Relaxed surfaces of CaTb4Gd3N8 (R-3m)

Miller indices refer to the conventional cell with roughly a = 7.0 Å, c = 17.1 Å. A slab's termination, or an adsorbate's site, needn't be the most stable one. Unless it was free, the lattice is the bulk crystal's, which may come from another functional.

A (01-12) slab (3 Ca, 9 Gd, 24 N and 12 Tb atoms, net moment 60.2 μB), relaxed in r2SCAN with the first 16 atoms held:
48
Lattice="6.9934 0 0 0 6.9898 0 0 0 27.7912" pbc="T T F"
Gd 3.493 0 12.638
Tb 6.99 0 12.638
N 1.708 1.717 12.642
N 5.278 1.717 12.634
Ca 3.493 3.495 12.638
Tb 6.99 3.495 12.638
N 1.708 5.273 12.642
N 5.278 5.273 12.634
N 0 0 15.062
N 3.482 0 15.117
Tb 1.743 1.747 15.11
Gd 5.24 1.747 15.11
N 0.004 3.495 15.103
Tb 1.743 5.242 15.11
Gd 5.24 5.242 15.11
N 3.486 3.495 15.157
Ca 0 0 7.678
Tb 3.509 0 7.749
Tb 3.502 3.495 7.743
Gd 6.987 3.495 7.719
N 1.795 1.788 7.805
N 5.203 1.788 7.802
N 1.795 5.202 7.805
N 5.203 5.202 7.802
N 3.509 0 10.098
N 3.504 3.495 10.072
N 6.981 3.495 10.11
N 6.988 0 10.207
Gd 1.742 1.744 10.16
Tb 5.25 1.745 10.162
Gd 1.742 5.246 10.16
Tb 5.25 5.245 10.162
Tb 3.485 0 17.58
Ca 6.988 0 17.572
N 1.778 1.777 17.633
N 5.199 1.776 17.639
Tb 3.486 3.495 17.579
Gd 6.989 3.495 17.58
N 1.778 5.213 17.633
N 5.199 5.213 17.639
N 3.496 0 19.923
N 6.978 3.495 19.922
N 6.981 0 20.034
Gd 1.734 1.737 20
Tb 5.241 1.738 19.97
N 3.495 3.495 19.98
Gd 1.734 5.252 20
Tb 5.241 5.252 19.97
